Relaxed point defects in Ba2PCuO5 (Pbcm)

Each is one defect in a periodic cell, named by the atoms that it adds and removes. Nearby atoms may have rearranged, and its site needn't be the most stable one. Unless it was free, the lattice is the bulk crystal's, which may come from another functional.

One O vacancy (Ba16Cu8O39P8, charge +2), loosely relaxed in r2SCAN:
71
Lattice="7.1026 -7.2712 0 -7.1026 -7.2712 0 0 0 -11.7591" pbc="T T T"
P -1.053 -9.085 -11.738
Ba -4.509 -9.049 -11.731
O 1.985 -4.264 -11.409
O 2.266 -11.649 -11.292
O 5.075 -7.911 -11.32
O -1.89 -7.968 -11.083
O 0.251 -12.983 -10.694
O -0.003 -9.569 -10.721
O 0.052 -5.622 -10.597
O -0.047 -1.967 -10.616
O -4.23 -9.639 -9.127
Ba 1.061 -11.149 -8.868
O 2.52 -8.813 -8.87
Ba -0.056 -7.622 -8.919
Ba 6.422 -7.304 -8.881
Cu 3.775 -3.959 -8.933
Cu 3.264 -7.118 -8.833
O 4.375 -5.668 -8.811
Ba 0.673 -3.751 -8.837
Cu 4.149 -9.39 -8.278
Cu -3.063 -8.79 -8.112
O -1.252 -2.396 -7.44
O -0.029 -5.725 -7.062
O 0.187 -12.977 -7.008
O -0.054 -9.575 -6.989
O -2.021 -8.058 -6.748
O 2.276 -11.698 -6.464
O 1.866 -4.257 -6.36
P -1.114 -9.116 -5.993
O 4.828 -7.954 -5.951
Ba 4.432 -5.444 -5.966
P 1.204 -12.661 -5.899
P 0.969 -5.431 -5.922
P -1.45 -1.965 -5.923
O 1.892 -6.618 -5.612
Ba -2.483 -5.634 -5.582
O -2.047 -10.219 -5.499
Ba -4.598 -9.189 -5.473
Ba 2.336 -9.196 -5.531
O -5.142 -6.653 -5.433
O -2.262 -3.066 -5.235
O -0.122 -1.769 -5.198
O -0.453 -8.459 -4.776
O 0.467 -12.066 -4.683
O 0.148 -5.093 -4.659
Ba -6.378 -6.896 -2.962
Cu 3.341 -10.926 -2.874
Ba -0.9 -10.557 -2.95
O -4.121 -9.054 -2.869
O 3.039 -9.028 -2.869
Cu -3.388 -7.297 -2.855
Cu 3.807 -7.267 -2.914
Ba 0.868 -7.003 -2.928
O -3.007 -5.429 -2.908
O 4.065 -5.391 -2.911
Ba -0.792 -3.317 -2.929
Cu 3.287 -3.667 -2.831
O 0.408 -12.116 -1.28
O 0.187 -5.105 -1.264
O -0.256 -1.351 -1.267
O -0.306 -8.592 -1.239
O -5.079 -6.595 -0.566
O -2.009 -10.206 -0.42
O 1.9 -6.646 -0.287
O -1.886 -2.996 -0.313
Ba -2.434 -5.546 -0.236
P 1.22 -12.645 -0.083
Ba 2.621 -9.132 -0.12
P 1.038 -5.406 -0.01
Ba 4.516 -5.432 -0.027
P -1.05 -1.743 -0.002

One Ba vacancy (Ba15Cu8O40P8, charge -2), loosely relaxed in r2SCAN:
71
Lattice="7.1026 -7.2712 0 -7.1026 -7.2712 0 0 0 -11.7591" pbc="T T T"
Ba -4.49 -9.103 -11.751
Ba -2.682 -5.473 -11.719
P 1.018 -5.494 -11.734
Ba 4.534 -5.444 -11.733
P -0.987 -1.823 -11.705
Ba 2.583 -9.122 -11.5
O -2.006 -7.932 -11.39
O 5.212 -7.886 -11.431
O 1.914 -4.293 -11.375
O -0.064 -9.328 -10.669
O 0.118 -12.805 -10.64
O 0.109 -5.79 -10.528
O -0.032 -1.987 -10.506
Cu -3.307 -11.034 -8.818
O -4.051 -9.291 -8.822
O 3.181 -9.219 -8.822
Ba -0.804 -7.651 -8.823
Cu -3.82 -7.415 -8.819
Cu 3.488 -7.379 -8.821
Ba 6.549 -7.15 -8.823
O -3.159 -5.664 -8.821
O 4.121 -5.613 -8.821
Cu -3.59 -3.819 -8.818
Ba 0.771 -3.827 -8.823
O 0.106 -5.79 -7.119
O -0.031 -1.988 -7.139
O 0.118 -12.797 -7.007
O -0.067 -9.331 -6.98
O -2.008 -7.933 -6.261
O 1.914 -4.295 -6.275
Ba 2.576 -9.122 -6.151
O 5.211 -7.887 -6.219
Ba -4.489 -9.11 -5.893
Ba -2.683 -5.473 -5.921
P 1.017 -5.495 -5.913
Ba 4.531 -5.437 -5.906
P -0.988 -1.824 -5.942
P 0.985 -12.688 -5.769
O 1.976 -11.524 -5.803
P -1.038 -9.062 -5.84
O -1.903 -3.036 -5.725
O -5.238 -6.679 -5.551
O 1.965 -6.656 -5.575
O -1.945 -10.262 -5.49
O 0.125 -5.216 -4.689
O -0.121 -1.652 -4.677
O 0.032 -12.563 -4.553
O -0.236 -8.703 -4.578
Ba -0.819 -10.718 -2.948
Cu 3.302 -10.747 -2.938
O -4.032 -8.9 -2.941
O 3.157 -8.877 -2.939
Ba -6.283 -7.197 -2.942
Cu -3.317 -7.126 -2.938
Ba 0.969 -7.103 -2.946
Cu 3.882 -7.137 -2.942
O -3.062 -5.263 -2.942
O 4.013 -5.25 -2.941
Ba -0.892 -3.531 -2.944
Cu 3.309 -3.495 -2.939
O 0.039 -12.556 -1.333
O -0.232 -8.706 -1.312
O 0.124 -5.219 -1.198
O -0.118 -1.653 -1.21
O -1.941 -10.263 -0.398
O -5.233 -6.679 -0.344
O 1.967 -6.654 -0.315
O -1.9 -3.037 -0.163
P 0.989 -12.69 -0.116
O 1.979 -11.526 -0.069
P -1.035 -9.061 -0.049

One Cu vacancy (Ba16Cu7O40P8, charge -1), loosely relaxed in r2SCAN:
71
Lattice="7.1026 -7.2712 0 -7.1026 -7.2712 0 0 0 -11.7591" pbc="T T T"
P 1.05 -12.725 -11.753
Ba -4.462 -9.072 -11.754
Ba 2.589 -9.039 -11.682
Ba 4.499 -5.441 -11.742
P -1.032 -1.834 -11.737
O 2.011 -11.558 -11.452
Ba -2.603 -5.494 -11.488
O 1.939 -4.251 -11.456
O -1.849 -7.966 -11.402
O 5.168 -7.897 -11.421
O -0.157 -9.612 -10.576
O 0.135 -5.713 -10.562
O 0.17 -12.954 -10.515
O -0.113 -2.066 -10.525
Ba 1.244 -11.127 -8.817
Cu -3.242 -11.021 -8.819
O -4.134 -9.418 -8.819
O 2.299 -8.618 -8.819
Cu -3.678 -7.643 -8.819
Ba -0.528 -7.613 -8.82
Ba 6.251 -7.38 -8.819
Cu 3.108 -7.012 -8.819
O -2.986 -5.975 -8.82
O 4.24 -5.54 -8.819
Ba 0.856 -3.81 -8.82
O 0.172 -12.956 -7.123
O -0.159 -9.613 -7.063
O 0.136 -5.713 -7.076
O -0.114 -2.067 -7.114
O 2.012 -11.558 -6.185
O -1.849 -7.966 -6.236
O 5.167 -7.898 -6.217
Ba -2.604 -5.493 -6.152
O 1.939 -4.25 -6.183
Ba 2.588 -9.041 -5.957
P 1.051 -12.726 -5.884
P -1.001 -9.185 -5.858
Ba -4.462 -9.069 -5.884
Ba 4.501 -5.441 -5.897
P -1.033 -1.835 -5.902
P 1.014 -5.429 -5.845
O -1.98 -3.017 -5.637
O -5.16 -6.657 -5.543
O 1.939 -6.603 -5.477
O -1.99 -10.275 -5.403
O 0.129 -12.463 -4.681
O -0.042 -8.895 -4.684
O 0.087 -5.162 -4.651
O -0.152 -1.61 -4.661
Ba -0.795 -10.769 -2.94
Cu 3.203 -10.706 -2.941
O -4.043 -8.832 -2.94
O 3.045 -8.823 -2.94
Ba -6.291 -7.132 -2.94
Ba 0.789 -7.119 -2.939
Cu 3.777 -7.073 -2.939
Cu -3.357 -7.04 -2.939
O -3.171 -5.185 -2.936
O 4.039 -5.207 -2.939
Ba -0.99 -3.51 -2.94
Cu 3.308 -3.438 -2.94
O 0.13 -12.463 -1.198
O -0.042 -8.896 -1.196
O 0.087 -5.163 -1.229
O -0.152 -1.609 -1.219
O -1.989 -10.276 -0.475
O 1.939 -6.603 -0.402
O -5.161 -6.658 -0.334
O -1.979 -3.016 -0.242
P -1 -9.185 -0.021
P 1.013 -5.43 -0.034

One interstitial O atom (Ba16Cu8O41P8, charge -2), loosely relaxed in r2SCAN:
73
Lattice="7.1026 -7.2712 0 -7.1026 -7.2712 0 0 0 -11.7591" pbc="T T T"
P -0.998 -9.15 -11.755
Ba 4.568 -5.464 -11.729
O 1.988 -11.577 -11.479
O 5.191 -7.937 -11.474
O 2.007 -4.318 -11.384
O -1.856 -7.959 -11.303
Ba -2.609 -5.385 -11.057
O 0.007 -2.039 -10.675
O 0.116 -12.98 -10.598
O -0.099 -9.596 -10.592
O 0.255 -5.887 -10.546
Ba 1.192 -11.3 -8.817
Cu 3.95 -9.898 -8.819
O -4.164 -9.627 -8.815
O 2.468 -8.775 -8.818
Cu -4.029 -7.823 -8.821
Ba -0.525 -7.718 -8.819
Ba 6.411 -7.488 -8.819
Cu 3.257 -7.133 -8.82
O -3.936 -6.065 -8.824
O 4.373 -5.682 -8.821
O -1.936 -3.911 -8.82
Cu 3.81 -3.944 -8.819
Ba 0.647 -3.834 -8.819
O 0.254 -5.886 -7.09
O 0.118 -12.982 -7.041
O -0.103 -9.598 -7.045
O 0.006 -2.039 -6.965
Ba -2.611 -5.381 -6.59
O -1.856 -7.957 -6.333
O 2.008 -4.318 -6.255
O 1.992 -11.578 -6.162
O 5.188 -7.939 -6.164
P -0.999 -9.15 -5.882
Ba -4.461 -9.111 -5.871
P 1.111 -5.503 -5.874
Ba 4.571 -5.462 -5.909
P 1.045 -12.745 -5.836
Ba 2.637 -9.106 -5.824
P -0.99 -1.851 -5.811
O -1.918 -3.052 -5.554
O -5.178 -6.681 -5.507
O -1.971 -10.253 -5.423
O 2.06 -6.641 -5.447
O -0.079 -8.821 -4.687
O 0.182 -5.194 -4.693
O 0.139 -12.45 -4.624
O -0.161 -1.615 -4.537
Cu 3.2 -10.758 -2.939
Ba -0.827 -10.721 -2.94
O -3.978 -8.879 -2.937
O 3.02 -8.867 -2.94
Ba -6.216 -7.131 -2.941
Cu -3.297 -7.074 -2.934
Ba 0.825 -7.095 -2.938
Cu 3.777 -7.106 -2.94
O -3.196 -5.217 -2.927
O 4.063 -5.24 -2.94
Ba -0.987 -3.618 -2.94
Cu 3.332 -3.482 -2.94
O 0.135 -12.454 -1.256
O -0.161 -1.614 -1.343
O -0.08 -8.821 -1.192
O 0.179 -5.195 -1.184
O -1.968 -10.255 -0.451
O -5.181 -6.683 -0.37
O 2.059 -6.641 -0.433
O -1.919 -3.05 -0.327
Ba 2.638 -9.1 -0.058
P -0.989 -1.85 -0.069
P 1.042 -12.746 -0.045
Ba -4.46 -9.113 -0.012
P 1.11 -5.504 -0.005

One interstitial Ba atom (Ba17Cu8O40P8, charge +2), loosely relaxed in r2SCAN:
73
Lattice="7.1026 -7.2712 0 -7.1026 -7.2712 0 0 0 -11.7591" pbc="T T T"
P 1.025 -12.685 -11.605
O -2.065 -7.869 -11.452
O 5.143 -7.825 -11.457
O 1.962 -4.262 -11.367
O 1.937 -11.501 -11.258
O 0.06 -5.677 -10.658
O -0.149 -9.224 -10.643
O -0.055 -1.895 -10.567
O 0.138 -12.971 -10.368
O -4.124 -9.588 -9.212
Cu 3.6 -4.051 -9.001
Ba -0.776 -7.282 -8.91
Ba -4.767 -6.811 -8.887
Ba 0.624 -10.809 -8.792
O 2.848 -9.271 -8.806
Ba 5.905 -7.483 -8.821
Cu 3.022 -7.444 -8.823
O 3.894 -5.821 -8.804
O -2.733 -5.349 -8.847
Ba 0.577 -3.765 -8.838
Cu -3.278 -3.598 -8.82
Cu -3.022 -9.103 -7.899
O 0.186 -13.018 -7.279
O 0.026 -5.74 -7.002
O -0.063 -1.937 -7.02
O -0.07 -9.15 -6.883
O -2.281 -8.067 -6.523
O 1.994 -11.567 -6.361
O 1.976 -4.302 -6.429
O 5.092 -7.869 -6.222
P 1.077 -12.759 -6.036
Ba 2.642 -9.082 -5.872
P 1.043 -5.407 -5.899
Ba 4.458 -5.428 -5.886
P -1.172 -8.973 -5.84
O -5.086 -6.701 -5.836
Ba -2.505 -5.457 -5.796
P -1.039 -1.725 -5.847
O -1.901 -10.267 -5.471
O 1.933 -6.603 -5.523
O -1.906 -2.956 -5.544
Ba -4.753 -9.257 -5.403
O 0.2 -12.506 -4.804
O 0.258 -4.96 -4.651
O -0.638 -8.33 -4.571
O -0.207 -1.393 -4.587
Ba -0.722 -10.657 -2.964
O 3.043 -8.993 -2.966
Ba 0.904 -6.952 -2.959
O -3.176 -5.351 -2.957
Cu 3.224 -10.864 -2.946
O -3.994 -9.027 -2.889
Cu 3.84 -7.254 -2.947
Cu -3.298 -7.239 -2.928
Ba -6.23 -6.938 -2.894
O 4.136 -5.376 -2.943
Cu 3.409 -3.643 -2.886
Ba -0.927 -3.34 -2.921
O -0.194 -8.657 -1.298
O 0.181 -5.046 -1.287
O -0.108 -1.42 -1.254
O 0.152 -12.443 -1.083
O -1.921 -10.224 -0.456
O 1.934 -6.591 -0.399
O -1.869 -2.919 -0.318
Ba -4.503 -9.154 -0.198
P -1.081 -8.989 -0.086
O -5.127 -6.613 -0.071
Ba -2.544 -5.374 -0.077
P 1.034 -5.396 -0.053
Ba 4.471 -5.402 -0.09
Ba 2.603 -9.056 -0.041
P -0.986 -1.698 -0.02

One interstitial Cu atom (Ba16Cu9O40P8, charge +1), loosely relaxed in r2SCAN:
73
Lattice="7.1026 -7.2712 0 -7.1026 -7.2712 0 0 0 -11.7591" pbc="T T T"
O 1.998 -11.471 -11.755
P -0.956 -1.76 -11.755
Ba 2.664 -9.032 -11.748
O -1.994 -7.882 -11.375
O 5.246 -7.832 -11.404
O 1.936 -4.242 -11.446
O -0.058 -9.233 -10.588
O 0.052 -5.641 -10.594
O -0.032 -2.027 -10.554
O 0.665 -13.101 -10.439
Cu -4.787 -5.919 -9.521
O 4.06 -5.889 -8.872
O 2.947 -9.441 -8.806
Cu 3.296 -7.602 -8.818
Ba -0.775 -7.356 -8.823
Ba 6.285 -7.418 -8.815
Cu 3.861 -4.057 -8.816
Cu -3.473 -3.916 -8.789
Ba 0.872 -3.778 -8.827
Ba 0.527 -10.866 -8.749
O -3.928 -9.615 -8.734
Cu -3.678 -7.819 -8.698
O -3.16 -5.859 -8.714
O 0.032 -12.906 -7.1
O 0.044 -5.654 -7.071
O -0.114 -2.071 -7.123
O -0.076 -9.181 -6.988
O 1.928 -11.516 -6.295
O 5.144 -7.899 -6.26
O -2.053 -7.889 -6.244
O 1.945 -4.278 -6.236
P 0.991 -12.676 -5.917
P 0.988 -5.425 -5.876
P -1.033 -1.807 -5.92
Ba -4.516 -9.116 -5.804
Ba 2.613 -9.085 -5.83
P -1.079 -9.008 -5.832
Ba -2.652 -5.457 -5.769
Ba 4.459 -5.457 -5.842
O -1.929 -10.258 -5.56
O -5.221 -6.62 -5.61
O 1.879 -6.638 -5.565
O -1.948 -2.992 -5.578
O 0.134 -12.379 -4.671
O -0.13 -1.529 -4.703
O -0.271 -8.7 -4.564
O 0.117 -5.129 -4.643
Cu -3.309 -7.205 -2.959
Ba -6.311 -7.063 -3.014
O -3.073 -5.313 -2.985
Ba -0.85 -3.368 -2.971
Cu 3.288 -10.822 -2.943
Ba -0.84 -10.706 -2.907
O -4.049 -8.957 -2.939
O 3.109 -8.943 -2.937
Cu 3.827 -7.191 -2.941
Ba 0.876 -7.047 -2.943
O 4.018 -5.31 -2.935
Cu 3.283 -3.557 -2.941
O -0.202 -8.726 -1.255
O 0.114 -5.119 -1.264
O -0.067 -1.506 -1.226
O -0.044 -12.58 -1.062
O -5.027 -6.587 -0.628
O -1.913 -10.258 -0.28
O 1.888 -6.608 -0.342
O -1.898 -2.934 -0.309
Ba -2.505 -5.439 -0.239
P 1.157 -12.733 -0.14
Ba 4.398 -5.441 -0.054
Ba -4.48 -9.082 -0.044
P -1.035 -9.024 -0.001
P 0.991 -5.401 -0.029

O in place of one Ba atom (Ba15Cu8O41P8, charge -2), loosely relaxed in r2SCAN:
72
Lattice="7.1026 -7.2712 0 -7.1026 -7.2712 0 0 0 -11.7591" pbc="T T T"
O -1.927 -7.84 -11.563
O 1.818 -11.522 -11.441
O 5.216 -7.967 -11.439
O 2.168 -4.312 -11.425
O 0.031 -13.004 -10.581
O -0.219 -9.367 -10.57
O 0.597 -6.032 -10.55
O -0.031 -2.1 -10.562
Ba -1.08 -7.29 -9.034
Ba 0.782 -11.081 -8.889
O -4.038 -9.264 -8.869
O 3.133 -9.336 -8.909
Cu 3.252 -7.434 -8.927
O 4.009 -5.686 -8.852
Ba 0.687 -3.956 -8.861
Cu -3.259 -3.892 -8.949
Ba 6.266 -7.513 -8.832
Cu -4.125 -7.395 -8.83
Cu 3.693 -3.805 -8.83
O -4.175 -5.592 -8.608
O -1.735 -4.691 -8.531
O -0.168 -9.254 -7.239
O 0.01 -12.926 -7.128
O 0.396 -6.08 -7.128
O -0.092 -2.107 -7.031
O -2.031 -7.884 -6.302
O 1.956 -4.323 -6.296
O 5.204 -7.903 -6.176
O 1.787 -11.479 -6.11
Ba -2.697 -5.409 -6.057
P -1.042 -9.02 -6
Ba 2.589 -9.033 -6.026
P 0.917 -12.725 -5.897
Ba -4.527 -9.114 -5.881
P 1.114 -5.553 -5.893
Ba 4.521 -5.432 -5.922
P -1.028 -1.861 -5.831
O -1.91 -10.24 -5.623
O -5.264 -6.655 -5.646
O -2.018 -2.998 -5.544
O 2.121 -6.593 -5.341
O -0.115 -8.734 -4.799
O 0.106 -5.23 -4.774
O -0.009 -12.569 -4.672
O -0.15 -1.671 -4.581
O -3.236 -5.172 -3.294
Cu 3.243 -10.687 -3.137
Cu -3.721 -10.681 -3.001
Ba -0.77 -10.699 -3.018
O -3.979 -8.817 -3.013
O 3.083 -8.82 -3.024
Cu -3.362 -7.01 -3.044
Cu 3.815 -7.045 -3.029
O 4.091 -5.167 -3.029
Ba -6.311 -7.154 -2.926
Ba 0.853 -7.094 -2.947
Ba -0.948 -3.677 -2.817
O 0.046 -12.461 -1.261
O -0.1 -1.664 -1.251
O -0.018 -8.836 -1.235
O 0.367 -5.206 -1.198
O 2.28 -6.648 -0.561
O -1.947 -10.216 -0.497
O -5.284 -6.668 -0.391
O -1.901 -3.097 -0.283
Ba 2.738 -9.213 -0.116
P -1.028 -9.041 -0.078
P 0.968 -12.731 -0.034
Ba -4.419 -9.015 -0.018
P 1.316 -5.545 -0.045
Ba 4.633 -5.449 -0.042
P -0.983 -1.91 -0.005

O in place of one Ba atom (Ba15Cu8O41P8, charge -4), loosely relaxed in r2SCAN:
72
Lattice="7.1026 -7.2712 0 -7.1026 -7.2712 0 0 0 -11.7591" pbc="T T T"
Ba -4.603 -9.145 -11.744
Ba -2.676 -5.537 -11.746
Ba 4.539 -5.473 -11.708
O 1.969 -11.597 -11.522
O 5.109 -7.974 -11.468
O -2.119 -8.013 -11.374
O 1.912 -4.376 -11.405
Ba 2.587 -9.141 -10.885
O -0.203 -9.491 -10.734
O -0.013 -5.787 -10.678
O 0.114 -13.098 -10.606
O -0.071 -2.035 -10.606
O -2.911 -6.075 -8.857
Cu -3.397 -10.853 -8.822
O 4.172 -9.752 -8.814
O -4.462 -9.358 -8.815
Ba -0.689 -7.713 -8.826
O 1.843 -7.728 -8.821
Cu -3.858 -7.627 -8.825
Ba 6.153 -7.435 -8.827
Cu 3.027 -6.41 -8.821
O 4.433 -5.25 -8.83
Cu -2.979 -4.257 -8.821
Ba 0.524 -3.89 -8.824
O 0.117 -13.077 -7.064
O -0.023 -5.787 -6.972
O -0.078 -2.036 -7.046
O -0.195 -9.471 -6.893
Ba 2.592 -9.135 -6.749
O -2.137 -8.008 -6.3
O 5.118 -7.962 -6.173
O 1.902 -4.375 -6.248
O 1.963 -11.587 -6.106
P 1.002 -12.749 -5.879
Ba -4.612 -9.15 -5.911
Ba -2.678 -5.528 -5.883
Ba 4.529 -5.463 -5.943
P -1.04 -1.856 -5.857
P -1.179 -9.109 -5.8
P 1.003 -5.566 -5.85
O 1.942 -6.754 -5.583
O -1.886 -3.095 -5.566
O -5.195 -6.679 -5.471
O -2.102 -10.29 -5.401
O 0.062 -12.487 -4.663
O 0.213 -5.278 -4.557
O -0.16 -1.59 -4.614
O -0.434 -8.675 -4.529
Ba -0.86 -10.755 -2.952
Cu 3.322 -10.761 -2.936
O -4.128 -8.937 -2.937
O 3.261 -8.904 -2.946
Ba 1.062 -7.279 -2.945
Cu -3.361 -7.182 -2.936
Cu 3.964 -7.167 -2.939
Ba -6.289 -7.113 -2.947
O -3.109 -5.307 -2.949
O 4.058 -5.274 -2.945
Ba -0.877 -3.558 -2.946
Cu 3.281 -3.53 -2.941
O -0.388 -8.709 -1.348
O 0.224 -5.278 -1.334
O -0.167 -1.583 -1.278
O 0.082 -12.478 -1.24
O -2.092 -10.3 -0.498
O -5.185 -6.682 -0.436
O 1.951 -6.757 -0.305
O -1.875 -3.104 -0.321
P -1.163 -9.126 -0.089
P 1.011 -12.756 -0.019
P 1.013 -5.567 -0.041
P -1.039 -1.857 -0.032

O in place of one Ba atom (Ba15Cu8O41P8, charge -3, atomic moments summing to 1 μB), loosely relaxed in r2SCAN:
72
Lattice="7.1026 -7.2712 0 -7.1026 -7.2712 0 0 0 -11.7591" pbc="T T T"
Ba 4.56 -5.477 -11.753
P -1.056 -1.849 -11.754
O 2.057 -11.604 -11.539
O 5.099 -7.966 -11.403
O -2.201 -8.047 -11.252
O 1.932 -4.403 -11.325
Ba 2.586 -9.141 -10.931
O -0.177 -9.455 -10.805
O -0.029 -5.814 -10.689
O 0.159 -13.059 -10.633
O -0.073 -2.04 -10.584
Cu -3.401 -10.871 -8.819
O 4.093 -9.907 -8.816
O -4.462 -9.388 -8.814
O 1.886 -7.752 -8.822
Cu -3.868 -7.684 -8.823
Ba -0.656 -7.743 -8.823
Ba 6.257 -7.354 -8.827
Cu 3.06 -6.436 -8.821
O -2.964 -6.139 -8.846
O 4.436 -5.253 -8.825
Cu -3.052 -4.377 -8.822
Ba 0.522 -3.911 -8.825
O -0.076 -2.04 -7.067
O 0.157 -13.053 -7.026
O -0.035 -5.812 -6.956
O -0.17 -9.433 -6.821
Ba 2.587 -9.138 -6.712
O -2.213 -8.041 -6.408
O 1.93 -4.405 -6.333
O 5.102 -7.962 -6.244
O 2.057 -11.602 -6.12
P 1.059 -12.726 -5.852
Ba -4.653 -9.179 -5.852
P 1.019 -5.56 -5.864
Ba 4.558 -5.469 -5.894
P -1.056 -1.849 -5.895
P -1.231 -9.068 -5.802
Ba -2.618 -5.567 -5.732
O 1.939 -6.756 -5.568
O -1.9 -3.09 -5.602
O -2.111 -10.276 -5.389
O -5.171 -6.676 -5.427
O 0.135 -12.408 -4.639
O 0.261 -5.205 -4.567
O -0.2 -1.554 -4.642
O -0.585 -8.526 -4.516
Cu 3.332 -10.807 -2.941
Ba -0.843 -10.677 -2.949
O -4.15 -8.996 -2.941
O 3.221 -8.949 -2.947
Cu -3.354 -7.251 -2.941
Ba 1.036 -7.226 -2.946
Cu 3.942 -7.219 -2.949
Ba -6.313 -7.079 -2.947
O -3.074 -5.359 -2.943
O 4.091 -5.323 -2.947
Cu 3.299 -3.586 -2.945
Ba -0.866 -3.5 -2.942
O -0.548 -8.553 -1.36
O 0.135 -12.409 -1.26
O 0.257 -5.213 -1.322
O -0.202 -1.55 -1.25
O -2.106 -10.284 -0.505
O -5.168 -6.677 -0.475
O 1.942 -6.757 -0.321
O -1.897 -3.092 -0.288
P -1.22 -9.084 -0.083
Ba -2.615 -5.565 -0.145
P 1.061 -12.728 -0.048
Ba -4.65 -9.176 -0.038
P 1.021 -5.562 -0.027

O in place of one Cu atom (Ba16Cu7O41P8, charge -1), relaxed in r2SCAN:
72
Lattice="7.1026 -7.2712 0 -7.1026 -7.2712 0 0 0 -11.7591" pbc="T T T"
P -1.043 -1.877 -11.749
Ba 2.6 -9.092 -11.602
Ba -2.608 -5.514 -11.51
O 1.978 -11.612 -11.448
O -1.859 -7.992 -11.391
O 5.149 -7.953 -11.402
O 1.98 -4.302 -11.426
O 0.196 -13.116 -10.555
O 0.165 -5.773 -10.564
O -0.155 -9.616 -10.543
O -0.127 -2.141 -10.542
Ba 1.13 -11.267 -8.821
Cu -3.208 -10.921 -8.819
O -4.205 -9.383 -8.819
O 3.059 -9.343 -8.819
O 2.108 -8.149 -8.821
Cu -3.743 -7.609 -8.819
Ba -0.663 -7.607 -8.819
Ba 6.194 -7.506 -8.819
Cu 3.155 -6.656 -8.819
O -3.018 -5.96 -8.82
O 4.449 -5.389 -8.819
Ba 0.851 -3.846 -8.818
O 0.195 -13.114 -7.084
O -0.155 -9.616 -7.095
O 0.165 -5.773 -7.074
O -0.128 -2.141 -7.097
O 1.977 -11.611 -6.191
O -1.859 -7.992 -6.247
O 5.149 -7.952 -6.235
O 1.98 -4.302 -6.213
Ba -2.608 -5.514 -6.126
Ba 2.6 -9.089 -6.035
P 1.061 -12.801 -5.855
P -0.989 -9.201 -5.876
Ba -4.455 -9.12 -5.878
P 1.055 -5.478 -5.854
P -1.044 -1.877 -5.889
Ba 4.545 -5.473 -5.837
O -1.982 -3.053 -5.581
O -5.114 -6.691 -5.464
O 1.984 -6.649 -5.486
O -1.961 -10.302 -5.41
O 0.118 -12.527 -4.669
O -0.024 -8.902 -4.712
O 0.141 -5.193 -4.653
O -0.155 -1.619 -4.662
Ba -0.755 -10.776 -2.938
Cu 3.224 -10.745 -2.94
O -4.013 -8.882 -2.94
O 3.064 -8.866 -2.937
Ba -6.264 -7.181 -2.939
Ba 0.843 -7.153 -2.94
Cu -3.313 -7.091 -2.939
Cu 3.799 -7.122 -2.94
O 4.083 -5.251 -2.94
O -3.14 -5.228 -2.941
Ba -0.956 -3.547 -2.939
Cu 3.355 -3.482 -2.94
O 0.119 -12.527 -1.211
O -0.023 -8.901 -1.167
O 0.14 -5.194 -1.225
O -0.155 -1.618 -1.217
O -1.962 -10.301 -0.469
O -5.113 -6.69 -0.417
O 1.985 -6.649 -0.393
O -1.981 -3.054 -0.298
P 1.062 -12.801 -0.025
P -0.989 -9.201 -0.004
Ba -4.455 -9.118 -0.002
P 1.055 -5.479 -0.026
Ba 4.547 -5.471 -0.043

O in place of one Cu atom (Ba16Cu7O41P8, charge -3), relaxed in r2SCAN:
72
Lattice="7.1026 -7.2712 0 -7.1026 -7.2712 0 0 0 -11.7591" pbc="T T T"
Ba -4.514 -9.106 -11.746
P -1.095 -9.098 -11.747
P -1.015 -1.914 -11.745
O 1.791 -11.534 -11.543
O 5.187 -7.993 -11.367
O -2.006 -7.92 -11.367
O 2.033 -4.331 -11.359
Ba 2.628 -9.038 -11.057
Ba -2.796 -5.32 -11.053
O 0.023 -5.664 -10.715
O 0.209 -13.225 -10.617
O -0.217 -9.48 -10.546
O -0.084 -2.186 -10.545
O 3.158 -10.326 -8.937
Ba 0.85 -11.322 -8.842
Cu -3.113 -10.885 -8.825
O -4.31 -9.505 -8.826
Cu -3.729 -7.798 -8.753
Ba 6.229 -7.553 -8.83
Ba -0.558 -7.518 -8.786
O 2.016 -7.476 -8.825
Cu 3.296 -6.281 -8.826
O 4.806 -5.23 -8.844
Ba 0.859 -3.963 -8.806
O -2.944 -6.204 -8.673
O -0.183 -9.527 -7.076
O -0.029 -2.153 -7.093
O 0.128 -13.165 -7.038
O 0.047 -5.689 -6.919
Ba 2.681 -9.082 -6.716
O 5.203 -7.997 -6.298
O 1.856 -11.587 -6.172
O -1.946 -7.987 -6.18
Ba -2.715 -5.469 -6.17
O 2.047 -4.365 -6.235
Ba -4.481 -9.154 -5.855
P -0.991 -1.911 -5.913
P 1.002 -12.805 -5.831
P -1.03 -9.171 -5.845
P 1.088 -5.5 -5.803
Ba 4.552 -5.531 -5.824
O 1.974 -6.73 -5.551
O -1.907 -3.097 -5.633
O -5.153 -6.691 -5.471
O -1.966 -10.334 -5.441
O -0.108 -8.876 -4.657
O -0.136 -1.637 -4.665
O 0.059 -12.568 -4.631
O 0.346 -5.161 -4.506
O -3.185 -5.213 -3.169
Cu 3.243 -10.698 -3.039
Ba -6.241 -7.212 -2.957
Cu -3.307 -7.071 -2.998
Ba -0.768 -10.742 -2.913
O -4.013 -8.885 -2.949
O 3.221 -8.834 -2.93
Ba 1.007 -7.242 -2.93
Cu 3.925 -7.115 -2.942
O 4.122 -5.231 -2.933
Ba -1.002 -3.587 -2.934
Cu 3.357 -3.479 -2.937
O 0.366 -5.105 -1.372
O 0.015 -12.622 -1.257
O -0.196 -8.79 -1.192
O -0.124 -1.62 -1.207
O -5.069 -6.621 -0.484
O -2.021 -10.274 -0.392
O 1.966 -6.678 -0.326
O -1.928 -3.095 -0.308
P 1.013 -12.808 -0.097
P 1.073 -5.454 -0.063
Ba 4.537 -5.506 -0.046
